Relaxed structures: I41md NbAs(001) on Amm2 KNbO3(100)

5 cells of NbAs(001) on 4 of KNbO3(100), with [120] along [011]; the film is strained by +4.4% and +4.1% in the plane and −3.3% along its normal. The learned potential PET-MAD placed the film on the substrate, for up to three pairs of terminations. DFT then relaxed up to 6 Å on each side of the interface, with the rest of the substrate held and the rest of the film rigid, and the same atoms of each slab alone.

The interface (20 As, 20 K, 40 Nb and 60 O atoms), relaxed in r2SCAN+rVV10:
140
Lattice="-8.0501 0 0 -0.0258 -8.0501 0 0 0 44.8" pbc="T T F"
K -3.99 -7.989 6.77
K -8.002 -3.964 6.77
O -5.965 -5.952 6.867
O -1.927 -1.927 6.867
Nb -6.093 -6.073 8.621
Nb -2.054 -2.047 8.621
O -5.958 -8.027 8.746
O -8.043 -5.935 8.742
O -1.92 -4.003 8.746
O -4.005 -1.91 8.742
O -1.975 -7.903 8.762
O -3.893 -5.981 8.762
O -5.987 -3.878 8.762
O -7.905 -1.956 8.762
Nb -2.031 -6.039 9.034
Nb -6.043 -2.014 9.034
K -8.072 -8.049 10.829
K -4.034 -4.024 10.829
K -4.042 -8.042 10.856
O -5.99 -5.972 10.933
O -1.965 -5.973 10.875
K -8.054 -4.017 10.856
O -5.977 -1.948 10.875
O -1.952 -1.947 10.933
O -6.017 -7.986 12.876
O -1.992 -7.986 12.876
Nb -6.124 -6.105 12.876
Nb -2.099 -6.105 12.876
O -8.005 -5.991 12.876
O -3.98 -5.991 12.876
O -6.004 -3.961 12.876
O -1.979 -3.961 12.876
Nb -6.112 -2.08 12.876
Nb -2.086 -2.08 12.876
O -7.992 -1.966 12.876
O -3.967 -1.966 12.876
O -5.995 -5.976 14.858
O -1.97 -5.976 14.858
K -4.051 -4.037 14.858
K -0.025 -4.037 14.858
O -5.982 -1.951 14.858
O -1.957 -1.951 14.858
K -4.038 -0.013 14.858
K -0.013 -0.013 14.858
O -6.017 -7.986 16.841
O -1.992 -7.986 16.841
Nb -6.124 -6.105 16.841
Nb -2.099 -6.105 16.841
O -8.005 -5.991 16.841
O -3.98 -5.991 16.841
O -6.004 -3.961 16.841
O -1.979 -3.961 16.841
Nb -6.112 -2.08 16.841
Nb -2.086 -2.08 16.841
O -7.992 -1.966 16.841
O -3.967 -1.966 16.841
O -5.995 -5.976 18.824
O -1.97 -5.976 18.824
K -4.051 -4.037 18.824
K -0.025 -4.037 18.824
O -5.982 -1.951 18.824
O -1.957 -1.951 18.824
K -4.038 -0.013 18.824
K -0.013 -0.013 18.824
O -6.017 -7.986 20.806
O -1.992 -7.986 20.806
Nb -6.124 -6.105 20.806
Nb -2.099 -6.105 20.806
O -8.005 -5.991 20.806
O -3.98 -5.991 20.806
O -6.004 -3.961 20.806
O -1.979 -3.961 20.806
Nb -6.112 -2.08 20.806
Nb -2.086 -2.08 20.806
O -7.992 -1.966 20.806
O -3.967 -1.966 20.806
K -0.044 -8.04 22.797
O -5.982 -6.074 22.794
O -1.988 -6.004 22.839
K -4.036 -3.998 22.781
K -0.025 -3.996 22.822
O -5.974 -1.955 22.802
O -1.972 -1.887 22.802
K -4.025 -0.014 22.843
Nb -6.098 -5.95 24.642
O -5.97 -4.087 24.687
O -2.007 -3.913 24.71
Nb -2.027 -2.043 24.717
O -8.007 -1.911 24.72
Nb -2.088 -6.087 24.845
O -1.933 -7.965 24.945
O -7.962 -6.017 24.852
O -4.007 -6.03 24.867
Nb -6.117 -1.881 24.869
O -3.915 -1.924 24.866
O -6.035 -8.011 24.987
K -4.073 -3.945 26.417
O -6.187 -2.415 26.691
O -1.952 -5.641 26.795
K -8.044 -7.763 26.901
As -1.317 -2.471 27.578
Nb -6.838 -3.271 28.421
Nb -1.863 -4.866 28.562
Nb -4.953 -6.506 29.108
Nb -3.256 -1.76 29.278
As -7.56 -5.572 29.399
As -5.828 -0.855 29.368
As -2.491 -7.297 29.475
As -4.378 -4.051 29.48
Nb -0.264 -1.665 29.83
Nb -6.806 -7.288 31.357
Nb -3.634 -5.701 31.425
Nb -0.411 -4.014 31.407
Nb -5.299 -2.427 31.453
Nb -2.123 -0.796 31.617
As -2.846 -3.258 32.35
As -4.528 -8.047 32.408
As -1.197 -6.447 32.36
As -6.085 -4.835 32.372
As -7.689 -1.627 32.406
Nb -2.878 -7.242 34.3
Nb -7.703 -5.632 34.3
Nb -4.478 -4.022 34.3
Nb -1.252 -2.412 34.3
Nb -6.077 -0.802 34.3
As -5.29 -6.44 35.223
As -2.065 -4.83 35.223
As -6.89 -3.22 35.223
As -3.665 -1.61 35.223
As -0.44 0 35.223
Nb -4.489 -8.049 37.181
Nb -1.264 -6.439 37.181
Nb -6.089 -4.829 37.181
Nb -2.863 -3.219 37.181
Nb -7.688 -1.609 37.181
As -6.904 -7.247 38.063
As -3.678 -5.637 38.063
As -0.453 -4.027 38.063
As -5.278 -2.417 38.063
As -2.053 -0.807 38.063

The strained slab of I41md NbAs(001) alone (20 As and 20 Nb atoms), relaxed in r2SCAN+rVV10:
40
Lattice="-8.0501 0 0 -0.0258 -8.0501 0 0 0 24" pbc="T T F"
As -1.052 -2.575 6.728
Nb -6.817 -3.402 7.769
Nb -3.089 -1.648 8.245
Nb -1.75 -4.534 8.283
Nb -5.002 -6.447 8.355
As -5.712 -0.895 8.354
As -2.478 -7.139 8.514
As -7.535 -5.685 8.602
As -4.303 -3.937 8.599
Nb -0.151 -1.616 8.97
Nb -6.774 -7.339 10.523
Nb -5.267 -2.395 10.546
Nb -3.579 -5.685 10.585
Nb -0.367 -4.057 10.585
Nb -2.109 -0.798 10.672
As -1.163 -6.469 11.517
As -6.011 -4.866 11.509
As -2.825 -3.233 11.507
As -7.658 -1.642 11.543
As -4.451 -0.019 11.534
Nb -2.828 -7.271 13.449
Nb -7.653 -5.661 13.449
Nb -4.428 -4.051 13.449
Nb -1.202 -2.441 13.449
Nb -6.027 -0.831 13.449
As -5.24 -6.469 14.372
As -2.015 -4.859 14.372
As -6.84 -3.249 14.372
As -3.615 -1.639 14.372
As -0.39 -0.029 14.372
Nb -1.214 -6.468 16.33
Nb -6.039 -4.858 16.33
Nb -2.813 -3.248 16.33
Nb -7.638 -1.638 16.33
Nb -4.413 -0.028 16.33
As -6.854 -7.276 17.212
As -3.628 -5.666 17.212
As -0.403 -4.056 17.212
As -5.228 -2.446 17.212
As -2.003 -0.836 17.212
